Relaxed structures from a DFT study of F on O's site in amorphous In2O3

They can include metastable forms and reference structures, such as a clean host or a free molecule. Learned potentials proposed many of the starting structures, and made any amorphous part.

A periodic cell (1 F, 72 In and 107 O atoms, charge +1), relaxed in r2SCAN:
180
Lattice="13.4645 0 0 0 13.4645 0 0 0 13.4645" pbc="T T T"
In 0.899 0.619 0.199
O 8.41 1.664 0.24
O 0.562 4.26 0.156
In 7.064 0.041 0.26
O 2.672 2.014 0.316
In 7.751 5.118 0.326
In 13.426 6.539 0.332
In 10.425 1.016 0.373
In 4.73 3.041 0.549
O 11.466 5.803 0.629
In 10.428 7.671 0.625
O 4.244 7.925 0.639
O 5.562 11.976 0.623
In 8.944 10.643 0.683
In 3.852 13.455 0.671
In 3.314 6.059 0.938
O 12.481 8.336 0.919
In 6.389 7.818 0.955
O 2.008 12.497 1.003
O 12.417 0.46 1.111
O 11.318 2.894 1.113
O 9.999 12.528 1.208
O 8.524 6.969 1.321
O 6.021 5.772 1.495
O 13.045 10.967 1.617
O 10.164 9.438 1.821
O 2.036 9.216 1.902
O 3.481 4.177 1.994
O 1.285 5.986 2.048
In 1.383 3.842 2.127
O 8.821 4.381 2.152
In 10.988 4.642 2.232
O 7.218 0.435 2.335
O 6.002 2.985 2.267
F 0.98 1.713 2.382
In 8.109 2.468 2.436
In 11.774 12.333 2.444
In 5.955 11.105 2.545
O 3.921 0.81 2.635
O 5.928 9.016 2.648
In 1.677 11.192 2.588
O 8.044 11.092 2.663
O 9.961 1.369 2.847
In 12.502 9.202 2.797
In 12.12 1.822 2.87
In 3.894 8.803 2.937
O 3.867 10.97 3.059
O 12.828 3.786 3.236
In 5.207 4.946 3.206
O 3.794 6.676 3.17
In 8.891 13.001 3.231
In 8.496 6.29 3.337
In 5.657 1.227 3.689
O 10.519 5.914 3.787
In 1.827 6.93 3.846
O 12.612 0.127 3.885
In 9.309 9.765 3.872
O 10.449 11.692 3.979
O 0.013 7.83 4.136
In 2.416 1.159 4.167
O 0.13 10.682 4.186
O 1.968 12.604 4.203
O 8.206 8.094 4.344
O 5.941 12.45 4.25
O 6.891 5.656 4.445
O 11.136 8.976 4.377
O 7.354 2.231 4.523
O 1.864 3.118 4.487
O 2.671 8.819 4.806
In 3.938 12.019 4.888
O 4.885 3.892 4.978
In 11.614 7.129 5.131
O 4.22 0.738 5.308
In 0.054 3.908 5.286
In 0.101 12.514 5.392
O 8.581 13.184 5.38
O 1.62 5.567 5.453
O 5.611 9.999 5.617
In 6.886 4.042 5.745
In 6.728 8.193 5.732
In 0.647 9.349 5.736
In 6.933 11.677 5.928
In 3.139 4.149 5.975
O 8.632 10.523 5.982
O 12.008 2.698 6.099
In 10.271 12.076 6.072
O 12.455 5.445 6.157
In 8.409 1.538 6.344
O 1.235 0.595 6.382
O 8.93 3.546 6.37
O 5.01 7.327 6.572
In 3.871 9.159 6.63
In 10.743 4.354 6.723
O 10.074 6.538 6.738
O 12.842 7.988 6.786
O 3.438 11.475 6.813
O 11.972 13.117 6.765
O 6.547 2.31 7.164
O 0.536 11.093 7.154
In 4.808 1.136 7.261
In 1.16 6.537 7.276
O 3.552 2.751 7.413
O 1.925 8.533 7.359
In 13.086 1.507 7.51
O 10.83 10.733 7.525
O 6.892 5.171 7.636
O 7.698 8.36 7.623
O 6.193 12.729 7.606
O 2.976 5.438 7.825
In 1.972 12.723 7.922
O 0.745 3.403 7.975
O 8.948 0.655 8.146
In 8.479 6.529 8.086
In 9.09 9.826 8.135
In 11.609 7.089 8.217
In 4.978 6.085 8.257
O 4.605 9.61 8.554
In 12.308 11.742 8.552
O 3.783 0.136 8.793
O 10.964 5.03 8.755
In 4.654 11.624 8.778
In 6.834 3.361 8.956
O 0.009 6.37 8.998
O 0.277 13.406 9.009
In 2.732 3.64 9.086
In 1.252 9.596 9.057
O 10.307 8.342 9.242
O 12.023 2.158 9.288
In 12.926 4.219 9.448
In 7.397 13.199 9.406
O 2.41 11.296 9.528
O 8.529 11.308 9.541
O 5.093 4.309 9.587
In 10.106 1.438 9.727
O 12.83 10.036 9.8
O 8.75 3.208 9.907
O 11.199 12.891 10.043
O 6.37 1.615 10.127
O 8.355 6.259 10.113
O 4.934 6.833 10.179
O 2.317 8.258 10.242
In 4.408 8.771 10.426
O 1.412 4.632 10.579
O 5.709 12.315 10.553
O 3.16 2.424 10.694
In 9.875 4.94 10.712
In 12.819 0.628 10.827
O 6.463 9.306 10.791
In 4.521 0.852 10.884
In 1.122 6.721 10.893
O 8.684 0.486 11.009
In 11.454 8.79 10.991
O 11.876 4.594 11.211
In 9.651 11.993 11.169
In 7.854 7.937 11.423
In 5.344 5.269 11.501
In 2.205 11.597 11.59
O 12.812 7.397 11.735
In 7.902 2.493 11.807
O 11.097 1.604 11.931
O 3.944 10.138 12.035
O 0.344 1.997 12.102
O 9.827 7.956 12.112
O 0.221 12.623 12.137
O 3.233 13.231 12.095
In 2.055 3.362 12.219
O 10.913 10.595 12.226
In 6.093 10.819 12.197
O 1.116 10.019 12.369
O 9.116 4.201 12.496
O 6.718 6.597 12.536
O 6.383 3.752 12.64
O 8.043 11.908 12.675
In 12.227 3.366 12.771
O 3.773 4.664 12.789
O 1.878 6.946 12.94
In 12.84 10.86 13.012
O 5.389 1.162 13.086
In 2.588 8.942 13.317
O 7.343 9.412 13.403

A periodic cell (1 F, 72 In and 107 O atoms, charge +1), relaxed in HSE06:
180
Lattice="13.4645 0 0 0 13.4645 0 0 0 13.4645" pbc="T T T"
O 0.555 4.246 0.147
In 0.896 0.624 0.194
O 8.401 1.652 0.226
In 7.054 0.042 0.266
O 2.683 1.999 0.284
In 7.738 5.123 0.323
In 13.397 6.557 0.339
In 10.409 1.019 0.38
In 4.728 3.049 0.547
O 11.448 5.832 0.631
In 10.406 7.694 0.634
O 4.226 7.886 0.595
O 5.556 11.989 0.64
In 3.853 0.008 0.651
In 8.869 10.653 0.724
In 3.289 6.053 0.935
In 6.35 7.813 0.946
O 12.458 8.331 0.959
O 2.014 12.531 1.014
O 12.413 0.462 1.108
O 11.316 2.897 1.097
O 9.987 12.534 1.22
O 8.506 6.967 1.317
O 6.007 5.773 1.485
O 13.037 10.976 1.618
O 10.105 9.449 1.807
O 2.065 9.26 1.886
O 3.453 4.177 1.983
In 1.353 3.86 2.102
O 8.816 4.37 2.124
O 1.256 5.982 2.061
In 10.966 4.644 2.201
O 7.231 0.444 2.334
O 5.987 2.982 2.267
F 0.99 1.742 2.361
In 8.096 2.477 2.441
In 11.76 12.332 2.434
O 3.941 0.819 2.617
O 5.868 9.027 2.622
In 5.925 11.102 2.552
In 1.689 11.22 2.586
O 8.013 11.103 2.698
O 9.95 1.377 2.837
In 12.101 1.812 2.849
In 12.543 9.207 2.812
In 3.861 8.805 2.967
O 3.852 10.972 3.113
O 12.808 3.762 3.221
In 5.203 4.944 3.194
O 3.765 6.677 3.152
In 8.893 13.005 3.231
In 8.493 6.306 3.326
In 5.67 1.207 3.676
O 10.512 5.94 3.737
O 12.594 0.122 3.869
In 1.821 6.894 3.868
In 9.308 9.756 3.868
O 10.441 11.684 3.969
In 2.447 1.184 4.11
O 0.036 7.837 4.14
O 0.171 10.681 4.187
O 1.967 12.65 4.191
O 11.137 8.954 4.339
O 5.926 12.452 4.258
O 6.923 5.58 4.385
O 8.177 8.102 4.35
O 7.337 2.221 4.525
O 1.853 3.103 4.511
O 2.682 8.778 4.837
In 3.923 12.051 4.905
O 4.872 3.961 4.996
In 11.622 7.117 5.106
O 4.221 0.763 5.296
In 0.032 3.894 5.253
In 0.108 12.533 5.383
O 8.599 13.193 5.379
O 1.607 5.551 5.484
In 6.887 4.038 5.738
In 0.661 9.348 5.746
O 5.623 10.022 5.663
In 6.771 8.274 5.798
In 6.941 11.7 5.925
In 3.126 4.131 5.984
O 8.622 10.53 5.981
O 12.039 2.696 6.139
O 12.408 5.414 6.08
In 10.279 12.069 6.051
In 8.393 1.535 6.349
O 1.223 0.574 6.42
O 8.94 3.525 6.352
O 5.07 7.363 6.627
In 3.886 9.159 6.647
In 10.744 4.334 6.73
O 11.97 13.105 6.747
O 10.085 6.527 6.751
O 12.868 7.946 6.764
O 3.439 11.483 6.811
O 0.535 11.097 7.122
O 6.535 2.311 7.161
In 4.795 1.142 7.253
In 1.201 6.553 7.297
O 3.561 2.761 7.427
O 1.936 8.545 7.379
In 13.091 1.491 7.533
O 10.83 10.749 7.514
O 6.914 5.163 7.631
O 6.198 12.733 7.603
O 7.759 8.369 7.656
O 2.994 5.428 7.83
In 1.962 12.707 7.926
O 0.75 3.363 8.048
In 8.489 6.517 8.078
O 8.915 0.67 8.156
In 11.626 7.075 8.203
In 9.129 9.834 8.162
In 4.995 6.065 8.264
In 12.318 11.733 8.538
O 4.58 9.632 8.576
O 10.989 5.01 8.745
O 3.786 0.133 8.78
In 4.661 11.638 8.769
In 6.838 3.338 8.954
O 0.02 6.353 8.985
O 0.267 13.385 9.017
In 2.702 3.629 9.085
In 1.276 9.588 9.083
O 10.376 8.358 9.235
O 12.007 2.134 9.297
In 7.4 13.188 9.417
In 12.923 4.207 9.462
O 2.402 11.3 9.53
O 5.143 4.317 9.6
O 8.549 11.305 9.554
In 10.101 1.411 9.722
O 12.856 10.034 9.77
O 8.741 3.188 9.91
O 11.198 12.882 10.033
O 6.372 1.605 10.139
O 8.429 6.283 10.102
O 4.929 6.825 10.175
O 2.318 8.243 10.265
In 4.424 8.76 10.426
O 5.72 12.3 10.539
O 1.413 4.641 10.595
O 3.173 2.437 10.688
In 9.875 4.899 10.697
In 12.81 0.612 10.824
O 6.472 9.283 10.817
In 4.523 0.859 10.874
In 1.11 6.717 10.905
O 8.691 0.473 11.005
In 11.47 8.809 10.992
O 11.86 4.552 11.211
In 9.661 11.991 11.176
In 7.866 7.919 11.421
In 5.337 5.269 11.508
In 2.227 11.594 11.584
O 12.807 7.404 11.731
In 7.888 2.497 11.812
O 11.11 1.571 11.952
O 3.952 10.122 12.025
O 0.353 1.985 12.088
O 9.81 8.054 12.136
O 0.248 12.638 12.136
O 3.278 13.203 12.079
In 2.061 3.357 12.212
O 10.987 10.627 12.173
In 6.087 10.812 12.196
O 1.136 10.048 12.394
O 9.078 4.21 12.473
O 6.724 6.592 12.524
O 6.373 3.755 12.645
O 8.042 11.907 12.687
In 12.243 3.328 12.759
O 3.768 4.664 12.789
O 1.841 6.95 12.96
In 12.864 10.899 13.013
O 5.394 1.169 13.091
In 2.591 8.935 13.311
O 7.276 9.439 13.448

A periodic cell (1 F, 72 In and 107 O atoms, charge -1), relaxed in r2SCAN:
180
Lattice="13.4645 0 0 0 13.4645 0 0 0 13.4645" pbc="T T T"
In 0.802 0.709 0.117
O 0.596 4.356 0.105
In 7.984 5.127 0.197
In 7.051 0.14 0.272
O 8.536 1.652 0.33
O 2.389 2.072 0.399
In 5.088 3.207 0.385
In 13.311 6.405 0.367
O 7.088 9.773 0.375
O 11.373 5.582 0.547
In 10.598 1.025 0.633
In 3.627 6.064 0.621
In 3.807 0.103 0.706
In 6.382 7.818 0.743
In 8.994 10.689 0.748
O 5.512 12.128 0.652
O 12.43 13.399 0.709
In 10.386 7.546 0.895
O 1.956 12.546 0.908
O 11.542 2.804 1.158
O 5.805 5.73 1.196
O 12.43 8.071 1.17
O 8.378 6.95 1.343
O 10.006 12.546 1.386
O 3.557 4.199 1.75
O 12.981 10.981 1.744
O 2.116 9.194 1.78
In 1.597 3.511 1.896
O 10.154 9.424 1.899
O 8.836 4.381 2.086
O 6.047 3.027 2.244
O 7.191 0.496 2.348
In 11.013 4.505 2.306
In 5.927 10.9 2.382
F 0.769 1.649 2.544
In 8.135 2.48 2.488
O 5.676 8.805 2.529
In 1.672 11.18 2.46
O 3.864 0.915 2.655
In 11.925 12.588 2.699
O 3.477 6.656 2.798
O 7.991 11.005 2.763
O 0.507 5.064 2.853
In 12.478 9.245 2.853
O 9.883 1.313 3.119
In 5.138 4.936 3.069
In 3.725 8.776 3.129
O 3.809 10.914 3.053
In 8.82 12.905 3.204
O 10.597 6.396 3.332
In 8.519 6.289 3.402
In 5.636 1.185 3.692
In 1.639 6.677 3.738
In 9.371 9.791 3.967
O 11.463 3.613 4.081
O 0.024 7.819 4.121
O 10.424 11.75 4.097
O 5.849 12.349 4.131
O 1.939 12.623 4.093
O 6.718 5.769 4.232
O 0.319 10.588 4.182
In 2.389 1.162 4.271
O 1.944 3.134 4.436
O 8.228 8.117 4.378
O 7.327 2.368 4.507
O 11.243 9.155 4.526
In 11.338 1.571 4.715
In 0.022 4.149 4.762
O 4.83 4 4.918
In 3.89 12.001 4.859
O 2.667 8.625 4.956
In 11.555 7.229 5.157
In 0.076 12.43 5.279
O 8.327 13.075 5.27
O 4.273 0.705 5.373
O 1.643 5.559 5.531
O 5.569 9.9 5.588
In 6.837 4.199 5.663
In 6.736 8.156 5.748
In 0.73 9.301 5.776
In 6.847 11.576 5.833
O 12.706 2.649 5.997
In 3.106 4.079 6.003
O 8.89 5.008 5.951
O 12.347 5.469 5.976
O 8.603 10.484 6.086
O 11.818 13.391 6.136
In 8.237 1.426 6.216
In 10.077 12.142 6.215
O 1.321 0.463 6.31
O 10.089 2.238 6.403
In 10.784 4.183 6.356
O 5.004 7.288 6.545
In 3.906 9.108 6.74
O 13.028 7.921 6.82
O 3.392 11.314 6.768
O 10.227 7.506 6.896
O 6.616 2.398 7.046
O 0.415 11.156 7.041
In 1.243 6.563 7.319
In 4.895 1.082 7.399
O 3.66 2.736 7.451
In 13.411 1.553 7.55
O 6.798 5.09 7.638
In 8.612 6.33 7.645
O 2.009 8.543 7.574
O 10.856 10.832 7.593
O 6.083 12.548 7.553
O 7.644 8.199 7.674
O 8.883 0.166 7.849
O 3.031 5.432 7.869
In 1.937 12.567 7.864
In 9.216 9.591 8.057
O 0.942 3.308 8.226
In 5.033 6.094 8.246
In 11.698 7.279 8.345
O 11.005 5.085 8.447
In 12.404 11.581 8.68
O 3.673 -0.001 8.762
O 4.542 9.501 8.761
In 4.573 11.522 8.839
O 0.208 13.358 8.904
In 6.808 3.274 8.951
In 10.061 1.272 9.129
O 0.072 6.407 9.069
O 11.961 2.142 9.156
In 2.904 3.662 9.159
In 12.975 4.251 9.337
In 7.355 12.947 9.284
In 1.418 9.424 9.358
O 6.069 1.332 9.464
O 8.557 11.137 9.544
O 5.123 4.244 9.642
O 10.375 8.433 9.571
O 2.338 11.262 9.576
O 8.813 3.087 9.701
O 8.509 6.218 9.788
O 12.912 9.854 9.803
O 11.186 12.905 9.949
O 5.095 6.814 10.149
In 9.962 4.876 10.365
O 1.526 4.669 10.594
O 5.711 12.244 10.567
O 8.67 0.499 10.698
O 3.124 2.334 10.711
O 2.404 8.227 10.737
In 4.59 8.68 10.726
In 4.515 0.793 10.802
In 12.668 0.776 10.761
O 11.925 4.633 11.038
In 1.126 6.627 11.046
In 8.166 7.859 11.092
O 6.624 9.245 11.055
In 9.631 12.017 11.116
In 11.54 8.885 11.294
In 5.608 5.273 11.441
In 2.208 11.677 11.653
In 8.708 2.387 11.829
O 12.854 7.37 11.867
O 0.314 12.802 11.886
O 10.864 1.683 12.024
O 0.162 2.146 12.039
O 3.95 10.286 12.033
O 3.271 13.309 12.126
In 2.016 3.349 12.17
O 9.455 4.295 12.336
O 11 10.79 12.254
In 6.106 10.897 12.28
O 7.049 6.59 12.38
O 9.821 8.162 12.377
O 6.757 3.731 12.5
O 1.008 10.204 12.514
O 3.947 4.549 12.567
O 8.101 12.012 12.698
In 12.02 3.556 12.774
O 5.368 1.258 13.061
O 1.82 6.862 13.224
O 4.414 7.828 13.218
In 2.532 8.923 13.182
In 12.818 11.385 13.157

A periodic cell (1 F, 72 In and 107 O atoms, charge -1), relaxed in HSE06:
180
Lattice="13.4645 0 0 0 13.4645 0 0 0 13.4645" pbc="T T T"
In 0.799 0.684 0.081
O 0.571 4.374 0.079
In 7.954 5.115 0.198
In 7.033 0.14 0.277
O 8.52 1.633 0.325
In 13.273 6.432 0.295
O 7.106 9.716 0.287
O 2.341 2.077 0.386
In 5.072 3.205 0.397
In 10.586 1.023 0.64
O 11.362 5.599 0.555
In 3.808 0.095 0.71
In 3.606 6.067 0.651
O 5.509 12.114 0.661
O 12.424 13.39 0.671
In 10.363 7.555 0.8
In 6.346 7.821 0.754
In 8.924 10.707 0.756
O 1.959 12.58 0.942
O 11.531 2.801 1.125
O 12.395 8.071 1.149
O 5.775 5.752 1.226
O 8.374 6.939 1.308
O 9.995 12.543 1.365
O 12.981 10.974 1.731
In 1.571 3.526 1.833
O 3.539 4.197 1.771
O 2.132 9.252 1.777
O 10.071 9.392 1.82
O 8.831 4.345 2.042
O 6.029 3.009 2.244
O 7.186 0.479 2.346
In 10.991 4.482 2.287
In 5.881 10.947 2.425
In 8.111 2.474 2.506
O 5.629 8.868 2.484
In 1.674 11.209 2.476
F 0.801 1.711 2.613
O 3.874 0.907 2.658
O 7.95 11.015 2.739
In 11.94 12.59 2.677
O 3.451 6.68 2.8
In 12.527 9.228 2.831
O 0.556 5.012 2.891
O 9.856 1.31 3.09
In 5.154 4.896 3.074
In 3.7 8.787 3.13
O 3.798 10.933 3.111
In 8.825 12.9 3.186
In 8.508 6.308 3.355
O 10.563 6.315 3.369
In 5.639 1.155 3.697
In 1.643 6.617 3.753
In 9.354 9.73 3.871
O 11.557 3.547 4.001
O 10.386 11.659 4.016
O 0.062 7.811 4.085
O 1.94 12.643 4.114
O 6.805 5.607 4.159
O 0.331 10.585 4.184
O 5.85 12.374 4.168
In 2.405 1.171 4.257
O 8.157 8.12 4.357
O 11.22 9.082 4.427
O 7.29 2.319 4.519
O 1.943 3.096 4.587
In 11.341 1.558 4.678
In 0.037 4.092 4.776
In 3.888 12.024 4.896
O 4.828 4.08 4.964
O 2.703 8.658 4.979
In 11.578 7.18 5.104
In 0.097 12.427 5.283
O 8.394 13.065 5.286
O 4.268 0.716 5.386
O 1.66 5.563 5.56
In 6.847 4.183 5.691
O 5.595 9.979 5.652
In 0.757 9.293 5.759
O 12.345 5.426 5.935
In 6.845 8.338 5.887
In 6.875 11.64 5.864
O 12.666 2.643 6.042
In 3.118 4.081 6.044
O 11.8 13.343 6.04
O 8.881 4.9 6.085
O 8.568 10.451 6.109
In 10.13 12.043 6.088
In 8.245 1.421 6.231
O 1.301 0.449 6.342
O 10.083 2.226 6.286
In 10.803 4.15 6.385
O 5.116 7.374 6.608
In 3.925 9.126 6.741
O 10.257 7.36 6.811
O 13.061 7.901 6.774
O 3.39 11.335 6.785
O 0.418 11.149 7.041
O 6.622 2.4 7.065
In 1.279 6.578 7.324
In 4.893 1.101 7.409
O 3.683 2.755 7.493
In 13.43 1.572 7.568
O 2.026 8.553 7.572
O 10.844 10.88 7.595
O 6.089 12.587 7.571
O 6.784 5.103 7.669
In 8.627 6.314 7.66
O 7.752 8.226 7.762
O 8.81 0.281 7.931
O 3.058 5.445 7.882
In 1.931 12.57 7.873
In 9.223 9.68 8.149
O 0.947 3.292 8.288
In 5.045 6.112 8.254
In 11.712 7.226 8.259
O 11.048 5.039 8.467
In 12.401 11.599 8.676
O 3.67 0.01 8.76
O 4.545 9.541 8.751
In 4.583 11.551 8.828
O 0.194 13.358 8.899
In 6.8 3.276 8.962
O 0.084 6.398 9.041
In 10.051 1.271 9.207
O 11.949 2.121 9.168
In 2.917 3.679 9.18
In 12.975 4.258 9.349
In 1.424 9.454 9.326
In 7.342 12.999 9.325
O 6.045 1.351 9.5
O 10.498 8.469 9.453
O 8.56 11.183 9.581
O 2.351 11.277 9.574
O 8.792 3.097 9.74
O 5.133 4.249 9.672
O 8.581 6.261 9.793
O 12.96 9.932 9.823
O 11.181 12.907 9.972
O 5.062 6.813 10.163
In 9.968 4.872 10.376
O 1.546 4.698 10.606
O 5.705 12.246 10.566
O 3.121 2.35 10.726
O 2.394 8.245 10.695
In 4.574 8.694 10.684
O 8.665 0.503 10.757
In 4.483 0.795 10.797
In 12.677 0.762 10.75
O 11.922 4.615 11.05
In 1.142 6.652 11.023
O 6.606 9.24 11.01
In 8.1 7.83 11.123
In 11.548 8.892 11.219
In 9.636 12.034 11.151
In 5.559 5.269 11.464
In 2.221 11.664 11.64
O 12.863 7.39 11.82
In 8.715 2.398 11.857
O 0.327 12.791 11.875
O 10.856 1.69 12.029
O 0.163 2.132 12.018
O 3.958 10.268 12.021
O 3.273 13.291 12.132
In 1.998 3.355 12.162
O 11.034 10.778 12.2
O 9.412 4.315 12.325
O 9.834 8.12 12.273
In 6.101 10.877 12.265
O 7.001 6.572 12.388
O 6.715 3.743 12.536
O 1.041 10.223 12.541
O 3.921 4.55 12.603
O 8.076 12.013 12.704
In 12.036 3.522 12.759
O 5.344 1.254 13.097
In 12.822 11.372 13.141
O 1.801 6.878 13.225
In 2.542 8.927 13.197
O 4.383 7.819 13.252

A periodic cell (72 In and 108 O atoms), relaxed in r2SCAN:
180
Lattice="13.4645 0 0 0 13.4645 0 0 0 13.4645" pbc="T T T"
O 0.575 4.396 0.1
In 7.968 5.153 0.182
In 7.02 0.17 0.267
O 8.509 1.679 0.322
In 5.109 3.25 0.378
In 13.286 6.431 0.368
O 7.033 9.812 0.412
O 11.343 5.605 0.535
In 10.582 1.083 0.635
O 2.18 2.087 0.559
In 3.608 6.092 0.608
O 12.391 13.396 0.638
In 6.363 7.834 0.747
In 8.96 10.698 0.718
O 5.483 12.159 0.659
In 3.77 0.099 0.772
In 10.358 7.569 0.892
O 1.907 12.578 0.979
O 11.596 2.825 1.171
O 5.792 5.739 1.18
O 12.398 8.089 1.169
O 8.353 6.973 1.341
O 9.94 12.576 1.339
O 3.553 4.23 1.721
O 12.971 10.958 1.688
O 2.074 9.21 1.819
In 1.587 3.607 1.939
O 10.136 9.466 1.886
O 8.82 4.397 2.072
O 6.035 3.046 2.245
O 7.17 0.523 2.342
In 10.992 4.535 2.294
In 5.931 10.896 2.367
In 8.129 2.497 2.492
In 1.652 11.202 2.517
In 11.793 12.472 2.518
O 5.682 8.794 2.563
O 3.825 0.932 2.703
O 0.444 5.174 2.816
O 3.451 6.67 2.805
In 12.451 9.257 2.849
O 7.992 11.032 2.767
O 3.826 10.921 3.03
O 9.892 1.319 3.085
In 5.118 4.949 3.052
In 3.72 8.791 3.128
In 8.792 12.941 3.205
O 10.565 6.43 3.321
In 8.487 6.303 3.4
O 12.808 0.347 3.727
In 5.62 1.199 3.695
In 1.606 6.743 3.728
In 9.338 9.815 3.959
O 1.718 3.017 4.081
O 11.423 3.642 4.072
O 13.461 7.873 4.145
O 10.463 11.826 4.067
O 5.864 12.37 4.13
O 6.688 5.756 4.225
O 0.213 10.675 4.171
O 2 12.578 4.183
In 2.418 1.125 4.42
O 8.194 8.132 4.377
O 7.305 2.382 4.506
O 11.202 9.188 4.514
In 11.376 1.583 4.711
In 13.418 4.191 4.721
O 4.765 3.981 4.889
O 2.624 8.68 4.947
In 3.934 11.95 4.878
In 11.501 7.265 5.157
In 0.052 12.523 5.295
O 8.345 13.101 5.273
O 4.297 0.705 5.412
O 1.611 5.513 5.487
O 5.529 9.958 5.599
In 6.807 4.208 5.661
In 6.694 8.202 5.736
In 0.677 9.37 5.767
In 6.852 11.617 5.848
O 12.668 2.738 6.035
In 3.106 4.156 6.029
O 8.866 5.013 5.961
O 12.317 5.518 5.964
O 8.601 10.51 6.046
In 8.215 1.454 6.219
In 10.092 12.174 6.21
O 1.329 0.537 6.335
O 11.814 13.408 6.33
O 10.074 2.242 6.391
In 10.771 4.192 6.36
O 4.962 7.316 6.524
O 12.991 7.963 6.815
In 3.864 9.132 6.754
O 3.38 11.338 6.802
O 10.185 7.539 6.894
O 6.583 2.428 7.048
O 0.408 11.188 7.044
In 1.184 6.585 7.283
In 4.87 1.115 7.436
O 3.572 2.743 7.423
In 13.339 1.57 7.553
O 6.748 5.121 7.622
In 8.571 6.353 7.632
O 1.97 8.557 7.565
O 10.827 10.829 7.582
O 6.058 12.572 7.564
O 7.604 8.23 7.66
O 2.991 5.463 7.846
O 8.815 0.196 7.857
In 1.916 12.602 7.873
In 9.186 9.608 8.043
In 4.997 6.139 8.243
O 0.909 3.309 8.256
In 11.662 7.295 8.336
O 10.982 5.11 8.442
In 12.368 11.626 8.648
O 3.642 0.028 8.792
O 4.54 9.517 8.761
In 4.547 11.541 8.829
O 0.186 13.387 8.905
In 6.775 3.308 8.954
In 10.019 1.298 9.098
O 0.046 6.432 9.056
O 11.908 2.174 9.156
In 2.859 3.677 9.171
In 12.951 4.278 9.343
In 1.361 9.442 9.343
In 7.308 12.985 9.303
O 6.015 1.37 9.478
O 8.508 11.162 9.534
O 5.07 4.273 9.616
O 10.326 8.437 9.565
O 2.323 11.268 9.563
O 8.779 3.114 9.691
O 8.464 6.229 9.775
O 12.866 9.899 9.802
O 11.141 12.932 9.929
O 5.066 6.842 10.15
In 9.934 4.9 10.353
O 1.506 4.698 10.609
O 5.647 12.289 10.593
O 8.64 0.527 10.702
In 12.618 0.801 10.731
O 2.375 8.26 10.72
In 4.551 8.709 10.726
In 4.462 0.809 10.842
O 3.102 2.376 10.756
O 11.897 4.668 11.038
In 1.103 6.66 11.041
In 8.129 7.874 11.077
O 6.587 9.265 11.079
In 9.595 12.038 11.098
In 11.492 8.894 11.276
In 5.577 5.289 11.424
In 2.213 11.682 11.622
In 8.691 2.412 11.818
O 0.272 12.774 11.81
O 12.83 7.406 11.864
O 10.845 1.727 12.029
O 0.148 2.159 11.993
O 3.923 10.32 12.047
In 1.979 3.378 12.209
O 10.948 10.802 12.245
O 3.131 13.393 12.187
O 9.432 4.321 12.328
In 6.073 10.923 12.287
O 7.015 6.61 12.374
O 9.774 8.194 12.379
O 6.739 3.749 12.471
O 1.008 10.223 12.503
O 3.923 4.563 12.565
O 8.057 12.028 12.686
In 12.011 3.582 12.766
O 5.3 1.276 13.086
In 12.795 11.361 13.095
O 1.798 6.896 13.227
O 4.386 7.871 13.246
In 2.504 8.953 13.215
In 0.788 0.644 13.438
